Relaxed point defects in Gd2MgMnO6 (R-3)

Each is one defect in a periodic cell, named by the atoms that it adds and removes. Nearby atoms may have rearranged, and its site needn't be the most stable one. Unless it was free, the lattice is the bulk crystal's, which may come from another functional.

One O vacancy (Gd16Mg8Mn8O47), relaxed in r2SCAN+U:
79
Lattice="-5.4468 -3.1447 -8.5871 5.4468 -3.1447 -8.5871 0 0 25.7613" pbc="T T T"
Mg 2.678 -4.741 -12.876
O 0.958 -5.15 -11.852
O -0.557 -4.827 -9.715
Gd -2.835 -4.588 -9.489
Mg -0.009 -3.193 -8.56
Mg 5.418 -3.154 -8.57
O -1.719 -3.561 -7.522
O 1.059 -4.416 -7.369
O 2.641 -2.978 -5.8
Gd 0.093 -3.209 -5.569
O -3.214 -3.21 -5.427
O -1.249 -5.026 -5.321
Mg 2.608 -1.758 -4.263
O 0.986 -2.562 -3.582
O 3.962 -2.998 -3.397
O -1.643 -2.797 -3.077
Gd 2.527 -4.763 -2.984
O 0.018 -4.946 -2.782
Mn -0.024 -3.164 -2.127
O -0.042 -1.372 -1.492
Gd -2.58 -1.64 -1.259
O 1.604 -3.505 -1.193
O -3.992 -3.4 -1.032
O -1.084 -3.762 -0.694
O -1.698 -0.991 0.717
O 1.18 -1.296 1.047
O 0.989 -5.137 1.092
O 3.201 -3.118 1.127
Gd -0.17 -3.153 1.253
O -2.762 -3.395 1.49
Mn -2.777 -1.629 2.144
Mn 2.713 -1.589 2.134
Gd 2.723 -4.696 3.095
O -1.168 -2.063 3.073
O -0.563 -4.828 3.163
O 1.608 -2.712 3.206
Gd -2.864 -4.633 3.424
Gd -0.023 -0.175 3.378
O -3.806 -2.248 3.596
Mg -0.054 -3.227 4.294
O 3.765 -4.066 4.994
Gd 2.833 -1.706 5.197
O 1.056 -4.442 5.409
O -1.72 -3.572 5.386
O 0.518 -1.577 5.41
Mn -0.036 -0.04 6.418
O 2.691 -2.829 7.09
Gd 0.222 -3.186 7.253
O -3.274 -3.241 7.5
O -1.071 -1.243 7.503
O -1.23 -4.995 7.593
Gd 5.29 -3.071 7.716
Mg -2.75 -1.623 8.628
Mg 2.691 -1.574 8.574
O 1.037 -2.508 9.21
Gd 0.068 -0.188 9.457
O 3.919 -2.91 9.604
Gd 2.539 -4.695 9.859
O -1.771 -2.854 9.998
O -0.115 -5 10.221
Mn -0.045 -3.162 10.742
O -0.107 -1.41 11.437
O 1.556 -3.526 11.716
O -3.969 -3.48 11.897
Mg -0.032 -0.025 12.882
O 1.218 -1.289 13.917
O 3.207 -3.114 14.007
O -2.396 -3.54 14.189
Gd -0.102 -3.121 14.251
Mn -2.707 -1.614 15.001
Mn 2.713 -1.594 15.046
O -1.017 -1.979 15.997
O 1.664 -2.816 16.078
O -3.775 -2.29 16.455
Gd 2.796 -1.733 18.05
O 0.505 -1.569 18.325
Mn -0.027 -0.05 19.324
O -1.085 -1.216 20.378
Gd 0.029 -0.144 22.329
